Relaxed structures: amorphous SiO2/HfO2 with an oxide layer of 75% U and 25% Ac

Each slab has the added oxide between SiO2 below and HfO2 above. Learned potentials melted, quenched and relaxed it. DFT then relaxed only its middle, for up to 12 steps.

A slab (Ac2Hf24O117Si24U6), relaxed in r2SCAN:
173
Lattice="10.5 0 0 0 10.5 0 0 0 31" pbc="T T F"
O 0.84 8.941 5.493
O 9.098 7.178 5.736
O 5.346 7.885 5.812
O 3.725 9.862 5.756
O 6.382 10.398 5.947
O 8.989 4.465 5.998
O 1.665 0.791 6.06
O 8.192 1.866 6.153
O 2.261 3.598 6.224
O 4.191 5.452 6.189
O 6.791 5.821 6.213
Si 2.143 9.735 6.197
Si 9.937 8.491 6.272
Si 5.168 9.394 6.38
O 8.937 9.77 6.362
Si 8.383 5.905 6.482
Si 5.375 6.476 6.611
Si 7.77 0.373 6.661
Si 1.586 2.216 6.822
Si 9.028 3.075 6.85
O 0.037 2.566 7.028
Si 2.922 4.879 7.016
O 1.899 6.135 7.255
O 2.336 8.826 7.558
O 10.449 7.977 7.727
Si 1.474 7.513 8.035
O 5.347 9.317 8.009
O 8.534 5.994 8.107
O 2.355 1.893 8.209
O 5.153 6.781 8.208
O 7.542 0.557 8.256
O 8.458 3.424 8.348
O 3.437 4.273 8.447
Si 5.214 8.133 9.123
Si 8.52 4.809 9.218
Si 2.932 2.97 9.262
O 1.192 7.301 9.609
Si 7.833 9.676 9.596
O 9.126 8.621 9.744
O 4.306 2.431 9.944
O 6.621 8.543 9.855
O 9.686 5.673 10.108
O 7.232 4.736 10.222
Si 10.124 7.297 10.225
O 4.002 8.067 10.156
O 1.831 3.117 10.454
O 4.348 0.021 10.905
O 7.846 0.179 10.855
Si 4.524 1.58 11.296
Si 3.783 9.106 11.409
O 7.916 6.844 11.726
O 0.013 7.659 11.765
O 6.021 1.824 11.888
O 2.24 9.185 11.855
U 6.518 5.769 11.964
Si 1.952 2.837 12.07
O 4.568 5.214 12.111
Si 7.32 0.882 12.213
O 3.314 1.967 12.31
O 2.43 6.769 12.637
Si 1.373 7.99 12.573
O 4.772 8.567 12.564
O 0.64 2.113 12.689
O 2.126 4.249 12.789
O 8.549 1.676 12.888
Si 3.194 5.418 13.092
O 6.795 10.255 13.273
O 7.484 4.604 13.441
Si 9.876 2.11 13.717
O 6.325 6.901 13.772
O 0.9 8.472 14.051
O 9.535 6.178 14.214
U 5.891 8.73 14.318
O 9.669 3.558 14.388
Si 8.678 4.825 14.527
O 3.671 5.396 14.586
O 4.203 0.221 14.784
O 10.123 1.111 14.976
O 8.21 8.671 14.963
O 4.129 8.183 15.193
U 9.899 7.831 15.437
O 8.209 5.049 16.088
O 1.892 0.881 16.272
O 5.905 9.686 16.294
Si 0.255 0.695 16.405
O 6.091 6.802 16.381
U 3.615 9.978 16.359
O 0.747 7.003 16.508
Ac 3.398 6.019 16.749
O 10.34 9.65 16.708
O 7.999 0.826 17.009
O 2.401 3.877 17.082
O 8.655 7.704 17.374
O 3.007 8.698 17.585
U 7.197 6.054 17.696
U 7.519 9.738 17.683
O 0.153 1.566 17.785
O 3.99 1.003 17.914
Hf 2.271 2.27 17.958
O 5.542 4.846 17.967
O 6.445 8.236 18.498
Ac 0.094 8.081 19.071
O 8.749 5.711 19.181
O 9.032 10.026 19.34
O 6.595 10.494 19.5
O 3.66 2.902 19.559
O 1.071 5.949 19.635
O 3.78 6.337 19.576
O 1.123 2.85 19.683
O 1.297 10.178 19.656
O 6.21 2.827 19.801
O 9.06 2.807 19.767
Hf 4.912 1.157 19.913
O 6.313 6.229 19.894
O 4.109 9.728 19.937
Hf 10.275 1.113 19.961
Hf 5.024 4.524 20.023
Hf 10.218 4.462 20.083
Hf 4.954 7.932 20.125
O 8.741 8.022 21.002
Hf 2.341 6.295 21.222
Hf 7.7 9.86 21.173
Hf 2.411 2.849 21.312
Hf 7.615 2.768 21.252
Hf 7.753 6.326 21.293
Hf 2.468 9.784 21.263
O 3.531 1.142 21.426
O 8.822 0.99 21.464
O 3.543 4.586 21.471
O 8.845 4.63 21.551
O 3.559 7.944 21.57
O 1.1 8.077 21.56
O 6.279 8.175 21.648
O 6.255 1.062 21.707
O 0.982 1.171 21.703
O 0.99 4.513 21.731
O 6.278 4.52 21.706
O 2.164 2.825 23.362
O 7.413 2.836 23.354
O 2.166 6.33 23.361
O 7.416 6.322 23.354
O 2.162 9.827 23.362
O 7.41 9.823 23.353
O 4.886 2.829 23.549
O 10.139 2.829 23.548
O 4.889 6.327 23.546
O 4.885 9.829 23.549
O 10.136 9.829 23.548
O 10.142 6.33 23.553
Hf 0.756 1.078 23.844
Hf 6.002 1.079 23.837
Hf 0.758 4.578 23.844
Hf 6.01 4.578 23.839
Hf 0.758 8.079 23.846
Hf 6.005 8.079 23.836
Hf 3.424 2.826 24.944
Hf 8.671 2.828 24.938
Hf 3.426 6.326 24.942
Hf 8.671 6.326 24.94
Hf 3.421 9.826 24.945
Hf 8.669 9.826 24.937
O 2.13 1.077 25.316
O 7.379 1.079 25.302
O 2.135 4.58 25.314
O 7.382 4.58 25.315
O 2.132 8.08 25.317
O 7.38 8.075 25.306
O 4.572 1.078 25.369
O 9.819 1.078 25.366
O 4.577 4.577 25.367
O 9.823 4.576 25.368
O 4.575 8.077 25.365
O 9.821 8.079 25.369

A slab (Ac2Hf24O117Si24U6), relaxed in r2SCAN:
173
Lattice="10.5 0 0 0 10.5 0 0 0 31" pbc="T T F"
O 9.739 0.756 5.472
O 1.187 9.284 5.602
O 9.006 8.667 5.8
O 8.738 3.546 5.899
O 8.251 6.157 5.883
Si 10.173 9.781 6.058
O 3.973 8.956 6.201
O 6.047 0.08 6.317
O 2.245 6.961 6.259
Si 9.345 2.083 6.383
O 5.645 2.652 6.409
O 3.972 4.904 6.408
O 6.487 8.022 6.47
Si 2.411 8.58 6.474
Si 8.047 7.609 6.597
Si 8.325 4.835 6.821
O 3.032 2.526 6.926
Si 5.438 9.182 6.876
O 0.265 2.458 7.049
Si 4.377 3.445 7.04
Si 6.451 1.424 7.121
O 8.058 1.578 7.243
Si 2.793 5.747 7.187
Si 1.647 2.975 7.681
O 1.712 4.614 7.659
O 6.914 4.845 7.667
O 10.213 9.863 7.679
O 9.506 5.06 7.933
O 2.159 9.079 8.009
O 8.411 7.379 8.206
O 3.34 6.514 8.5
O 5.422 9.258 8.52
O 4.755 3.789 8.6
O 0.404 7.352 8.603
Si 0.667 8.96 8.623
O 5.941 1.275 8.653
Si 9.608 6.411 8.831
Si 6.05 4.673 9.048
O 1.731 2.239 9.11
Si 6.122 10.365 9.45
O 7.689 10.063 9.571
O 9.728 1.146 9.651
O 5.563 6.017 9.762
O 7.222 4.014 10.002
Si 4.051 6.573 9.956
Si 0.411 2.129 10.17
O 0.807 9.44 10.152
O 9.206 5.896 10.313
O 10.041 3.486 10.473
Si 8.557 0.501 10.583
Si 8.683 4.377 10.732
O 4.189 7.992 10.681
O 5.464 10.346 10.931
O 3.267 5.601 10.98
O 1.032 1.313 11.435
O 7.679 1.552 11.379
Si 1.427 10.226 11.435
O 3.028 10.151 11.441
Si 4.372 9.313 11.58
O 9.175 9.919 11.651
O 8.158 4.347 12.265
O 1.817 3.927 12.396
Si 2.754 5.277 12.466
Ac 5.993 2.456 12.733
O 1.027 9.531 12.835
O 2.164 6.63 13.148
O 8.83 7.028 13.108
O 4.843 8.999 13.101
O 3.591 1.83 13.362
O 3.831 4.484 13.46
U 9.469 9.044 13.482
Si 2.748 3.166 13.572
O 6.252 6.797 13.667
O 7.418 9.164 13.741
O 10.297 5.046 13.969
U 7.917 5.517 14.043
Si 6.014 8.35 14.068
O 9.85 0.211 14.498
O 6.647 4.244 14.452
O 6.882 1.301 14.586
Si 1.745 7.262 14.598
O 0.241 7.932 14.657
O 1.814 2.982 14.886
O 9.064 3.059 15.136
Ac 1.986 0.368 15.299
O 2.693 8.373 15.273
U 0.198 4.42 15.652
O 5.811 8.434 15.653
O 1.678 6.146 15.775
U 8.317 1.316 15.865
O 8.718 5.577 16.085
O 5.021 2.367 16.524
O 8.015 9.92 16.536
O 9.865 1.264 17.111
O 1.394 9.623 17.22
O 0.316 3.976 17.38
Hf 2.249 7.762 17.366
O 2.929 1.131 17.518
Hf 6.633 8.763 17.456
O 3.83 6.614 17.676
O 8.729 7.722 17.673
O 7.341 1.627 17.848
O 5.182 10.034 17.896
U 4.975 1.556 18.154
O 0.874 6.687 18.299
O 6.458 6.897 18.346
U 8.535 6.077 18.486
Hf 9.036 0.607 18.896
Hf 1.788 0.171 18.987
Hf 4.868 5.644 18.97
O 5.182 3.459 19.094
O 2.804 8.861 19.18
O 7.457 9.729 19.234
O 7.37 4.681 19.286
O 10.346 9.625 19.371
O 2.988 4.582 19.492
O 0.338 1.588 19.661
O 10.071 4.472 19.734
Hf 1.263 5.484 19.831
O 3.212 1.428 19.995
O 9.205 6.938 20.164
O 5.872 1.391 20.466
O 8.399 1.677 20.536
O 4.389 6.726 20.48
Hf 6.792 3.204 20.777
Hf 3.374 3.144 20.911
Hf 10.076 2.948 21.004
Hf 3.268 8.239 21.046
Hf 10.316 8.468 21.011
Hf 6.752 10.187 21.014
O 1.471 7.003 21.072
O 1.494 3.855 21.461
O 5.086 4.034 21.541
O 4.995 9.381 21.469
O 1.558 9.532 21.5
O 8.439 3.995 21.618
O 8.61 9.497 21.586
O 3.282 2.88 23.171
O 6.77 2.877 23.174
O 10.257 2.879 23.169
O 3.292 8.131 23.164
O 6.782 8.129 23.169
O 10.272 8.13 23.167
O 3.277 0.159 23.358
O 6.776 0.159 23.367
O 10.273 0.157 23.36
O 3.28 5.406 23.368
O 6.776 5.408 23.373
O 10.274 5.405 23.367
Hf 1.526 9.548 23.644
Hf 5.028 9.544 23.648
Hf 1.525 4.299 23.651
Hf 5.028 4.293 23.66
Hf 8.522 4.293 23.657
Hf 8.524 9.543 23.65
Hf 3.274 1.629 24.753
Hf 6.772 1.63 24.759
Hf 10.269 1.631 24.752
Hf 3.283 6.884 24.752
Hf 6.78 6.884 24.759
Hf 10.278 6.882 24.753
O 1.516 2.929 25.119
O 5.022 2.927 25.137
O 8.515 2.927 25.135
O 1.533 8.182 25.116
O 5.033 8.181 25.127
O 8.529 8.18 25.13
O 1.523 0.489 25.17
O 5.019 0.484 25.175
O 8.525 0.484 25.177
O 1.529 5.742 25.176
O 5.027 5.739 25.184
O 8.531 5.737 25.181

A slab (Ac2Hf24O117Si24U6), relaxed in r2SCAN:
173
Lattice="10.5 0 0 0 10.5 0 0 0 30" pbc="T T F"
O 8.508 2.124 5.11
O 8 7.351 5.12
O 0.157 7.94 5.077
O 2.84 7.321 5.16
O 0.565 1.267 5.264
O 5.884 2.443 5.349
O 5.411 6.386 5.325
O 2.162 9.77 5.274
O 3.276 1.653 5.48
O 7.429 4.682 5.478
O 9.048 9.944 5.475
Si 9.534 1 5.742
Si 1.643 8.293 5.657
Si 9.2 8.319 5.726
Si 7.337 3.072 5.783
Si 6.974 6.236 5.796
Si 1.981 0.748 5.889
Si 3.934 6.487 6.019
O 3.195 5.057 6.244
Si 4.66 1.943 6.299
O 4.979 0.571 7.115
O 9.583 1.3 7.346
O 9.196 7.953 7.329
O 1.437 8.235 7.254
O 7.467 2.858 7.391
O 4.41 3.12 7.388
O 7.012 6.582 7.397
O 1.915 0.639 7.535
Si 3.121 4.091 7.532
O 4.149 7.168 7.461
O 1.792 3.168 7.664
O 7.395 0.229 7.961
Si 8.22 1.629 8.149
Si 5.835 0.018 8.368
Si 8.152 7.243 8.358
O 5.638 8.921 8.465
Si 1.863 1.843 8.626
Si 4.374 8.029 8.777
Si 1.648 8.302 8.823
O 3.37 4.775 8.982
O 8.778 5.928 9.06
O 3.103 9.011 9.123
O 1.81 6.771 9.297
O 3.258 1.964 9.481
O 7.838 8.277 9.536
O 8.275 2.023 9.696
O 0.515 8.963 9.744
O 5.369 0.508 9.816
O 0.786 1.678 9.839
Si 3.041 5.974 9.981
O 4.351 6.988 10.051
O 5.768 2.977 10.208
Si 4.606 1.852 10.377
Si 8.836 5.545 10.624
Si 7.315 2.802 10.772
O 10.412 5.315 10.876
O 7.924 4.284 10.979
Si 7.904 8.285 11.173
Si 0.259 8.995 11.362
Si 0.832 1.529 11.469
O 2.501 5.595 11.454
O 8.292 6.745 11.566
O 9.193 9.191 11.627
O 6.563 8.822 11.781
O 1.004 10.414 11.831
O 4.248 1.433 11.878
Si 0.963 5.902 11.951
O 0.779 7.564 12.031
O 7.327 2.052 12.174
O 10.112 2.329 12.24
O 1.915 2.549 12.263
Ac 4.502 9.551 12.416
O 5.259 3.559 13.117
Si 0.634 3.208 13.241
O 0.691 4.856 13.196
O 3.093 7.81 13.633
Hf 7.032 2.972 13.926
U 3.779 2.53 13.988
O 3.511 0.673 14.255
O 5.41 8.591 14.544
O 3.325 4.215 14.553
O 0.99 2.545 14.654
O 8.954 3.176 14.656
O 5.94 1.679 14.841
O 6.607 4.587 15.189
U 3.977 7.251 15.18
O 8.85 0.739 16.076
O 2.176 6.492 16.069
U 9.908 2.452 16.318
O 3.634 9.016 16.44
Ac 5.941 10.277 16.378
O 4.999 6.554 16.613
O 0.307 3.982 16.908
O 0.72 0.758 16.955
O 9.945 6.613 17.036
O 4.78 3.488 17.137
U 6.327 4.629 17.148
O 7.845 8.817 17.146
O 3.949 1.041 17.389
O 7.771 2.903 17.373
O 7.701 5.926 17.446
O 0.865 8.727 17.408
Hf 9.617 9.775 17.435
Hf 2.352 10.172 17.509
U 1.075 6.405 17.741
O 2.844 6.209 18.814
Hf 7.591 7.53 18.782
O 9.232 0.608 18.923
O 6.034 1.056 18.961
O 2.753 3.552 19.041
U 4.194 2.226 19.072
O 5.809 6.239 19.065
O 5.945 8.803 19.125
O 2.886 8.935 19.108
O 9.334 8.532 19.201
O 2.274 0.925 19.283
O 9.498 3.397 19.316
O 6.135 3.632 19.273
Hf 7.866 2.325 19.412
Hf 4.304 7.524 19.569
O 0.544 5.899 19.778
O 7.98 6.069 20.329
Hf 2.555 4.853 20.621
Hf 9.593 4.761 20.672
Hf 6.116 5.043 20.733
Hf 9.309 9.941 20.658
Hf 2.615 10.116 20.727
Hf 6.065 10.241 20.679
O 4.319 0.904 20.803
O 7.745 0.882 20.92
O 4.207 6.165 21.029
O 4.249 3.637 21.077
O 0.753 9.388 21.142
O 7.732 3.648 21.206
O 4.315 8.872 21.199
O 7.662 8.854 21.177
O 0.894 3.832 21.277
O 2.528 4.866 22.84
O 6.025 4.872 22.838
O 9.526 4.866 22.835
O 2.529 10.114 22.839
O 6.026 10.121 22.836
O 9.523 10.117 22.837
O 2.526 2.337 23.032
O 6.025 2.344 23.03
O 9.527 2.34 23.032
O 2.525 7.587 23.033
O 6.026 7.594 23.037
O 9.526 7.589 23.027
Hf 0.777 3.454 23.322
Hf 4.275 3.457 23.321
Hf 7.776 3.458 23.319
Hf 0.776 8.703 23.319
Hf 4.274 8.706 23.323
Hf 7.776 8.708 23.319
Hf 2.525 0.867 24.424
Hf 6.025 0.871 24.42
Hf 9.524 0.868 24.422
Hf 2.525 6.117 24.425
Hf 6.025 6.121 24.424
Hf 9.525 6.12 24.419
O 4.275 2.017 24.848
O 7.774 2.018 24.845
O 0.775 4.824 24.793
O 4.277 4.825 24.796
O 7.776 4.826 24.793
O 0.773 7.266 24.848
O 7.779 7.268 24.846
O 0.774 10.073 24.79
O 4.277 10.075 24.797
O 7.776 10.076 24.794
O 0.775 2.015 24.851
O 4.273 7.266 24.852

A slab (Ac2Hf24O117Si24U6), relaxed in r2SCAN:
173
Lattice="10.5 0 0 0 10.5 0 0 0 31" pbc="T T F"
O 2.934 7.616 5.385
O 2.021 5.082 5.539
O 2.283 10.496 5.753
O 10.009 3.853 5.904
O 4.697 5.555 5.943
Si 3.159 6.142 6.069
O 1.854 2.555 6.159
O 7.084 4.106 6.16
Si 1.091 3.98 6.337
Si 2.674 8.983 6.267
O 6.705 0.15 6.518
Si 2.622 1.268 6.737
O 4.266 1.364 6.725
O 9.384 10.019 6.714
Si 8.585 3.684 6.75
Si 6.032 5.204 6.833
O 4.204 9.258 6.845
Si 5.177 0.056 7.124
O 8.49 2.088 7.094
O 6.965 6.523 7.087
O 1.292 8.655 7.099
Si 8.154 0.487 7.245
O 9.471 7.399 7.317
Si 10.236 8.835 7.51
O 2.877 6.383 7.656
O 1.141 4.42 7.904
O 8.774 4.814 7.931
Si 8.352 6.4 7.949
O 2.164 1.002 8.297
O 5.543 4.683 8.307
Si 2.068 5.465 8.72
O 5.476 10.496 8.687
O 8.065 0.122 8.823
O 10.206 9.215 9.09
O 7.991 6.863 9.443
O 3.239 4.665 9.568
O 1.054 6.343 9.581
Si 4.833 5.04 9.72
Si 2.309 1.063 9.92
Si 9.095 10.08 9.952
Si 5.29 0.775 10.055
O 3.847 1.478 10.192
O 6.339 1.974 10.262
O 4.855 6.544 10.322
O 1.405 2.285 10.505
O 2.043 10.112 10.625
O 9.455 0.837 10.923
O 5.744 4.353 10.942
Si 8.329 7.375 10.924
O 8.514 8.985 10.986
Si 0.691 6.314 11.162
O 5.519 10.191 11.211
O 9.617 6.557 11.436
Si 6.361 2.945 11.565
O 1.052 4.781 11.61
O 1.442 7.641 11.694
Si 1.303 3.191 11.861
O 7.069 7.185 11.91
Si 2.041 9.123 11.959
O 7.889 2.725 12.105
Si 9.13 1.665 12.299
O 3.653 8.744 12.291
U 5.18 6.594 12.447
Si 4.77 9.921 12.614
O 10.46 2.593 12.657
O 2.655 2.932 12.703
O 5.345 2.595 12.761
O 3.562 5.672 12.793
O 3.794 0.602 13.06
O 1.241 9.925 13.098
Si 3.91 2.177 13.411
O 8.912 0.645 13.577
O 6.413 5.252 13.576
O 5.962 9.516 13.591
O 8.998 4.981 13.994
O 1.266 4.707 14.342
O 4.774 7.197 14.307
O 1.885 7.473 14.337
Hf 7.787 9.504 14.448
Si 7.661 5.748 14.465
O 7.872 7.406 14.583
Hf 0.546 0.027 14.877
O 3.9 2.272 14.996
U 2.937 6.224 15.027
U 10.357 3.856 15.22
O 9.683 9.03 15.177
O 1.137 2.001 15.308
O 3.939 4.747 15.678
O 2.004 9.703 15.926
O 9.089 2.858 16.093
O 7.479 5.477 16.061
O 7.299 9.841 16.263
O 10.115 5.856 16.384
Hf 9.017 7.485 16.528
Hf 2.801 2.706 16.578
O 6.209 2.977 16.672
O 2.453 7.014 16.947
O 10.419 0.245 16.998
O 1.407 4.165 16.984
U 5.833 4.658 17.248
O 5.248 6.404 17.261
O 2.709 1.124 17.725
Hf 1.054 5.998 17.893
O 10.489 7.925 17.943
U 1.48 9.819 17.879
Ac 8.024 1.149 17.994
O 3.997 3.64 18.048
O 7.828 7.394 18.076
Ac 5.611 8.741 18.251
O 5.523 0.619 18.741
O 7.586 3.73 18.666
O 3.165 9.512 19.031
O 8.06 9.662 19.364
O 2.298 5.707 19.504
O 10.247 5.686 19.496
O 0.582 10.247 19.588
O 9.9 2.59 19.719
Hf 3.905 0.949 19.803
O 2.388 2.483 19.832
O 5.278 5.394 19.751
Hf 8.731 7.918 19.901
Hf 3.69 4.199 19.997
U 8.804 4.252 20.116
O 7.803 6.049 20.335
O 5.536 8.245 20.623
O 4.901 2.66 20.68
O 0.074 7.842 20.936
Hf 0.931 2.449 21.207
Hf 1.278 6.129 21.231
Hf 6.025 6.43 21.334
O 4.517 0.216 21.595
O 2.034 0.711 21.593
O 2.309 4.219 21.581
Hf 0.558 9.734 21.584
O 7.602 3.53 21.739
O 10.154 4.26 21.744
O 2.833 7.281 21.679
O 7.752 8.162 21.76
O 9.918 0.827 21.892
Hf 5.891 9.419 22.407
Hf 5.829 2.736 22.464
O 4.92 4.773 22.456
O 6.817 0.978 22.687
O 7.345 5.902 22.939
O 5.341 7.431 23.148
O 1.813 9.239 23.146
O 1.449 2.595 23.272
O 1.667 5.855 23.286
O 9.824 9.214 23.27
Hf 3.025 0.603 23.408
Hf 8.664 4.283 23.526
O 9.71 6.073 23.524
Hf 8.631 0.46 23.561
O 4.073 2.421 23.561
Hf 2.968 4.216 23.586
Hf 3.256 7.64 23.595
O 9.319 2.379 23.765
O 4.252 9.564 23.833
Hf 8.327 7.582 23.931
O 7.324 9.376 23.929
O 6.755 3.795 24.306
Hf 5.881 5.66 24.385
O 3.886 5.806 24.646
Hf 0.632 9.313 24.859
Hf 0.456 2.428 24.966
Hf 0.571 5.966 24.985
O 1.844 0.644 25.071
O 1.925 7.691 25.225
O 9.84 0.463 25.253
O 1.837 4.07 25.294
O 9.86 4.253 25.306
O 7.157 6.786 25.336
O 9.898 7.723 25.41

A slab (Ac2Hf24O117Si24U6), relaxed in r2SCAN:
173
Lattice="10.5 0 0 0 10.5 0 0 0 31" pbc="T T F"
O 0.076 7.246 5.472
O 2.615 6.814 5.648
O 7.717 6.801 6.002
O 5.443 2.107 6.139
O 3.907 4.44 6.053
O 1.752 9.341 6.114
O 6.523 4.466 6.19
Si 1.427 7.761 6.224
O 3.986 0.092 6.299
O 5.176 6.732 6.291
Si 9.23 7.217 6.402
Si 3.738 6.014 6.481
O 6.92 10.473 6.484
Si 5.208 3.607 6.616
O 9.103 8.836 6.587
Si 5.449 0.635 6.818
Si 6.545 5.991 6.758
Si 2.524 10.424 7.046
O 1.488 1.186 7.272
Si 8.323 10.082 7.255
O 9.539 5.99 7.446
O 9.348 0.839 7.457
O 10.342 3.313 7.486
O 1.266 7.563 7.841
Si 0.108 1.765 7.966
O 3.376 6.123 8.066
O 5.057 3.62 8.232
Si 10.142 4.735 8.266
O 5.37 0.556 8.438
O 6.45 5.825 8.408
O 2.964 9.984 8.565
O 7.96 9.428 8.682
Si 2.001 6.512 8.837
O 1.083 5.178 8.877
Si 5.653 4.68 9.296
Si 4.172 0.146 9.443
O 0.222 1.73 9.602
O 9.245 4.608 9.611
O 6.719 3.835 10.173
O 9.825 8.393 10.205
Si 8.375 9.107 10.194
O 1.869 7.236 10.271
O 4.715 9.353 10.287
O 3.849 1.379 10.396
O 4.559 5.208 10.396
O 7.154 8.232 10.799
O 8.319 10.48 11.034
Si 9.76 4.836 11.142
Si 0.511 7.684 11.117
Si 0.377 2.148 11.167
O 0.451 3.745 11.371
Si 5.733 8.74 11.394
O 10.302 6.275 11.56
Si 7.086 3.715 11.735
O 1.698 1.464 11.834
Si 3.281 1.819 11.829
O 3.514 3.374 11.976
Si 4.372 4.734 11.955
O 7.184 2.151 12.112
O 8.481 4.46 12.078
O 9.775 1.62 12.203
O 5.2 7.492 12.245
Si 8.287 0.972 12.293
O 0.926 8.678 12.274
O 5.883 9.975 12.453
O 5.873 4.428 12.561
O 3.611 5.705 12.992
O 3.79 0.971 13.1
O 8.185 0.312 13.741
Si 4.894 10.374 13.671
O 3.909 9.161 14.13
Ac 1.389 10.051 14.051
U 4.715 6.947 14.248
O 1.316 6.362 14.36
O 5.763 0.557 14.806
O 6.314 7.664 14.837
O 9.986 8.886 15.038
Si 7.374 0.678 15.146
O 9.131 5.915 15.236
O 5.133 5.303 15.309
O 2.365 4.044 15.428
O 7.715 2.182 15.559
U 0.548 5.265 15.561
O 0.564 1.11 15.815
O 3.394 7.332 16.245
O 7.689 9.962 16.154
O 4.899 2.752 16.336
Ac 7.361 4.337 16.338
U 8.83 8.123 16.289
O 10.132 3.98 16.751
U 3.736 4.003 16.942
O 0.562 7.081 16.858
O 7.8 6.999 17.296
U 0.374 1.866 17.613
O 2.218 2.334 17.67
O 2.297 9.634 17.711
O 2.307 5.219 17.791
U 2.352 7.67 17.809
O 5.477 4.798 17.913
O 9.525 9.143 18.003
O 9.133 1.39 18.07
O 1.251 8.146 19.394
O 0.267 3.291 19.519
O 3.836 3.584 19.593
O 7.46 3.573 19.599
O 3.954 8.739 19.582
O 7.203 8.845 19.631
Hf 8.87 10.112 19.558
O 0.5 0.547 19.669
O 7.152 0.826 19.697
O 3.749 6.126 19.721
O 3.902 0.774 19.789
O 0.325 5.83 19.82
O 7.444 6.019 19.835
Hf 5.659 4.797 19.942
Hf 2.12 4.758 20.01
Hf 2.273 10.021 20.001
Hf 5.592 10.019 20.14
Hf 9.103 4.734 20.172
O 9.323 8.58 20.961
Hf 0.347 2.038 21.215
Hf 3.859 2.225 21.206
Hf 7.37 2.183 21.184
Hf 0.438 7.373 21.215
Hf 7.429 7.496 21.168
Hf 3.894 7.439 21.253
O 2.06 3.311 21.413
O 5.625 3.324 21.376
O 9.1 0.819 21.532
O 2.157 8.651 21.542
O 9.153 3.344 21.566
O 5.589 6.082 21.62
O 5.619 8.604 21.565
O 2.118 0.827 21.665
O 5.613 0.828 21.72
O 2.141 6.036 21.669
O 9.149 6.117 21.719
O 7.377 1.966 23.348
O 0.384 7.218 23.332
O 3.867 7.218 23.333
O 7.377 7.212 23.33
O 0.38 1.971 23.351
O 3.871 1.97 23.351
O 0.379 4.688 23.544
O 3.879 4.689 23.544
O 7.378 4.684 23.534
O 0.382 9.942 23.534
O 3.877 9.943 23.534
O 7.379 9.938 23.527
Hf 2.129 0.562 23.831
Hf 5.629 0.556 23.826
Hf 9.13 0.556 23.827
Hf 2.128 5.806 23.822
Hf 5.629 5.8 23.818
Hf 9.129 5.799 23.817
Hf 0.379 3.219 24.938
Hf 3.878 3.219 24.937
Hf 7.379 3.217 24.934
Hf 0.381 8.466 24.918
Hf 3.877 8.467 24.919
Hf 7.379 8.464 24.913
O 2.128 1.923 25.313
O 5.629 1.921 25.304
O 9.128 1.919 25.306
O 2.127 7.173 25.297
O 5.627 7.171 25.284
O 9.13 7.169 25.285
O 5.631 9.612 25.345
O 9.127 9.609 25.343
O 2.129 4.368 25.357
O 5.632 4.365 25.356
O 9.125 4.364 25.355
O 2.129 9.616 25.35
